Relaxed crystal structures

GaAl2Sb3 (Cc), relaxed in r2SCAN:
{"group": "Cc", "cell": {"a": 7.547, "b": 13.072, "c": 7.546, "beta": 109.39}, "sites": [["Ga", "4a", 0, 0.0829, 0], ["Al", "4a", 0.0002, 0.2496, 0.5], ["Al", "4a", 0.4995, 0.0834, 0.4999], ["Sb", "4a", 0.3755, 0.4174, 0.1262], ["Sb", "4a", 0.3755, 0.2509, 0.6248], ["Sb", "4a", 0.3736, 0.0835, 0.1246]]}
